Relaxed structures: Fm-3m Ni(100) on Pm-3m TbMg(100)

9 cells of Ni(100) on 4 of TbMg(100), with [01-1] along [010]; the film is strained by +3.0% and +3.0% in the plane and −3.3% along its normal. The learned potential PET-MAD placed the film on the substrate, for up to three pairs of terminations. DFT then relaxed up to 6 Å on each side of the interface, with the rest of the substrate held and the rest of the film rigid, and the same atoms of each slab alone.

The interface (Mg16Ni63Tb16), relaxed in r2SCAN+rVV10:
95
Lattice="7.577 0 0 0 7.577 0 0 0 40.32" pbc="T T F"
Mg 1.894 1.894 7.366
Mg 5.682 1.894 7.366
Mg 1.894 5.682 7.366
Mg 5.682 5.682 7.366
Tb 3.786 0 9.319
Tb 7.575 0 9.319
Tb 3.786 3.788 9.319
Tb 7.575 3.788 9.319
Mg 1.896 1.894 11.235
Mg 5.684 1.894 11.235
Mg 1.896 5.682 11.235
Mg 5.684 5.682 11.235
Tb 0 0 13.116
Tb 3.788 0 13.116
Tb 0 3.788 13.116
Tb 3.788 3.788 13.116
Mg 1.894 1.894 15.011
Mg 5.683 1.894 15.011
Mg 1.894 5.683 15.011
Mg 5.683 5.683 15.011
Tb 3.794 0.004 16.903
Tb 7.573 0.005 16.903
Tb 3.794 3.784 16.903
Tb 7.573 3.784 16.903
Mg 1.895 1.894 18.783
Mg 5.684 1.894 18.797
Mg 1.895 5.683 18.755
Mg 5.684 5.683 18.784
Tb 0.086 3.871 20.819
Tb 3.707 3.873 20.82
Tb 0.085 7.492 20.821
Tb 3.707 7.495 20.821
Ni 1.889 5.669 22.446
Ni 1.888 0.655 22.818
Ni 1.888 3.086 22.804
Ni 4.457 5.667 22.815
Ni 6.888 5.666 22.807
Ni 4.457 0.655 23.044
Ni 6.887 0.655 23.038
Ni 4.457 3.084 23.031
Ni 6.887 3.085 23.026
Ni 0.651 4.426 24.44
Ni 3.118 4.427 24.444
Ni 0.651 6.893 24.448
Ni 3.117 6.893 24.452
Ni 0.653 1.875 24.574
Ni 3.116 1.875 24.578
Ni 5.674 4.428 24.572
Ni 5.675 6.891 24.58
Ni 5.675 1.875 24.689
Ni 1.884 0.581 26.204
Ni 4.383 0.582 26.223
Ni 6.965 0.582 26.222
Ni 1.884 3.166 26.203
Ni 4.383 3.164 26.222
Ni 6.965 3.164 26.222
Ni 1.884 5.659 26.178
Ni 4.381 5.659 26.203
Ni 6.966 5.659 26.203
Ni 0.622 1.872 27.879
Ni 3.148 1.872 27.879
Ni 5.673 1.872 27.879
Ni 0.622 4.398 27.879
Ni 3.148 4.398 27.879
Ni 5.673 4.398 27.879
Ni 0.622 6.924 27.879
Ni 3.148 6.924 27.879
Ni 5.673 6.924 27.879
Ni 1.885 0.61 29.557
Ni 4.411 0.61 29.557
Ni 6.936 0.61 29.557
Ni 1.885 3.135 29.557
Ni 4.411 3.135 29.557
Ni 6.936 3.135 29.557
Ni 1.885 5.661 29.557
Ni 4.411 5.661 29.557
Ni 6.936 5.661 29.557
Ni 0.622 1.872 31.235
Ni 3.148 1.872 31.235
Ni 5.673 1.872 31.235
Ni 0.622 4.398 31.235
Ni 3.148 4.398 31.235
Ni 5.673 4.398 31.235
Ni 0.622 6.924 31.235
Ni 3.148 6.924 31.235
Ni 5.673 6.924 31.235
Ni 1.885 0.61 32.913
Ni 4.411 0.61 32.913
Ni 6.936 0.61 32.913
Ni 1.885 3.135 32.913
Ni 4.411 3.135 32.913
Ni 6.936 3.135 32.913
Ni 1.885 5.661 32.913
Ni 4.411 5.661 32.913
Ni 6.936 5.661 32.913

The strained slab of Fm-3m Ni(100) alone (Ni63), relaxed in r2SCAN+rVV10:
63
Lattice="7.577 0 0 0 7.577 0 0 0 24" pbc="T T F"
Ni 1.885 0.611 7.035
Ni 4.411 0.611 7.035
Ni 6.936 0.611 7.035
Ni 1.885 3.136 7.035
Ni 4.411 3.136 7.035
Ni 6.936 3.136 7.035
Ni 1.885 5.662 7.035
Ni 4.411 5.662 7.035
Ni 6.936 5.662 7.035
Ni 0.622 1.873 8.639
Ni 3.148 1.873 8.639
Ni 5.673 1.873 8.639
Ni 0.622 4.399 8.639
Ni 3.148 4.399 8.639
Ni 5.673 4.399 8.639
Ni 0.622 6.925 8.639
Ni 3.148 6.925 8.639
Ni 5.673 6.925 8.639
Ni 1.885 0.611 10.33
Ni 4.411 0.611 10.33
Ni 6.936 0.611 10.33
Ni 1.885 3.136 10.33
Ni 4.411 3.136 10.33
Ni 6.936 3.136 10.33
Ni 1.885 5.662 10.33
Ni 4.411 5.662 10.33
Ni 6.936 5.662 10.33
Ni 0.622 1.873 12
Ni 3.148 1.873 12
Ni 5.673 1.873 12
Ni 0.622 4.399 12
Ni 3.148 4.399 12
Ni 5.673 4.399 12
Ni 0.622 6.925 12
Ni 3.148 6.925 12
Ni 5.673 6.925 12
Ni 1.885 0.611 13.678
Ni 4.411 0.611 13.678
Ni 6.936 0.611 13.678
Ni 1.885 3.136 13.678
Ni 4.411 3.136 13.678
Ni 6.936 3.136 13.678
Ni 1.885 5.662 13.678
Ni 4.411 5.662 13.678
Ni 6.936 5.662 13.678
Ni 0.622 1.873 15.356
Ni 3.148 1.873 15.356
Ni 5.673 1.873 15.356
Ni 0.622 4.399 15.356
Ni 3.148 4.399 15.356
Ni 5.673 4.399 15.356
Ni 0.622 6.925 15.356
Ni 3.148 6.925 15.356
Ni 5.673 6.925 15.356
Ni 1.885 0.611 17.034
Ni 4.411 0.611 17.034
Ni 6.936 0.611 17.034
Ni 1.885 3.136 17.034
Ni 4.411 3.136 17.034
Ni 6.936 3.136 17.034
Ni 1.885 5.662 17.034
Ni 4.411 5.662 17.034
Ni 6.936 5.662 17.034

The interface (Mg16Ni63Tb16), relaxed in r2SCAN+rVV10:
95
Lattice="7.577 0 0 0 7.577 0 0 0 38.4" pbc="T T F"
Tb 3.786 0.002 6.863
Tb 7.574 0.002 6.863
Tb 3.786 3.79 6.863
Tb 7.574 3.79 6.863
Mg 1.894 1.897 8.703
Mg 5.682 1.897 8.703
Mg 1.894 5.685 8.703
Mg 5.682 5.685 8.703
Tb 3.785 0.003 10.605
Tb 7.573 0.003 10.605
Tb 3.785 3.791 10.605
Tb 7.573 3.791 10.605
Mg 1.894 1.894 12.506
Mg 5.683 1.894 12.506
Mg 1.894 5.683 12.506
Mg 5.683 5.683 12.506
Tb 0 0 14.4
Tb 3.788 0 14.4
Tb 0 3.788 14.4
Tb 3.788 3.788 14.4
Mg 2.115 1.68 16.483
Mg 5.468 1.679 16.482
Mg 2.115 5.894 16.482
Mg 5.466 5.895 16.481
Tb 0.003 3.787 17.463
Tb 3.794 3.786 18.483
Tb 0.004 7.573 18.465
Tb 3.793 7.573 19.257
Mg 1.442 2.345 19.755
Mg 6.146 2.345 19.756
Mg 1.442 5.224 19.756
Mg 6.146 5.224 19.757
Ni 0.006 3.784 21.418
Ni 0.006 1.179 21.471
Ni 2.591 1.2 21.532
Ni 4.998 1.2 21.533
Ni 2.611 3.784 21.468
Ni 4.977 3.784 21.468
Ni 0.006 6.39 21.471
Ni 2.591 6.369 21.533
Ni 4.998 6.369 21.533
Ni 1.263 2.528 23.097
Ni 6.327 2.528 23.097
Ni 1.263 5.04 23.097
Ni 6.327 5.04 23.097
Ni 3.795 2.513 23.157
Ni 3.795 5.055 23.156
Ni 1.279 7.573 23.157
Ni 3.794 7.573 23.242
Ni 6.311 7.573 23.157
Ni 0.006 1.269 24.802
Ni 2.515 1.276 24.827
Ni 5.075 1.275 24.827
Ni 0.006 3.784 24.793
Ni 2.521 3.784 24.802
Ni 5.069 3.784 24.802
Ni 0.006 6.299 24.801
Ni 2.515 6.293 24.827
Ni 5.075 6.293 24.827
Ni 1.269 2.521 26.488
Ni 3.795 2.521 26.488
Ni 6.32 2.521 26.488
Ni 1.269 5.047 26.488
Ni 3.795 5.047 26.488
Ni 6.32 5.047 26.488
Ni 1.269 7.573 26.488
Ni 3.795 7.573 26.488
Ni 6.32 7.573 26.488
Ni 0.006 1.258 28.166
Ni 2.532 1.258 28.166
Ni 5.058 1.258 28.166
Ni 0.006 3.784 28.166
Ni 2.532 3.784 28.166
Ni 5.058 3.784 28.166
Ni 0.006 6.31 28.166
Ni 2.532 6.31 28.166
Ni 5.058 6.31 28.166
Ni 1.269 2.521 29.844
Ni 3.795 2.521 29.844
Ni 6.32 2.521 29.844
Ni 1.269 5.047 29.844
Ni 3.795 5.047 29.844
Ni 6.32 5.047 29.844
Ni 1.269 7.573 29.844
Ni 3.795 7.573 29.844
Ni 6.32 7.573 29.844
Ni 0.006 1.258 31.522
Ni 2.532 1.258 31.522
Ni 5.058 1.258 31.522
Ni 0.006 3.784 31.522
Ni 2.532 3.784 31.522
Ni 5.058 3.784 31.522
Ni 0.006 6.31 31.522
Ni 2.532 6.31 31.522
Ni 5.058 6.31 31.522
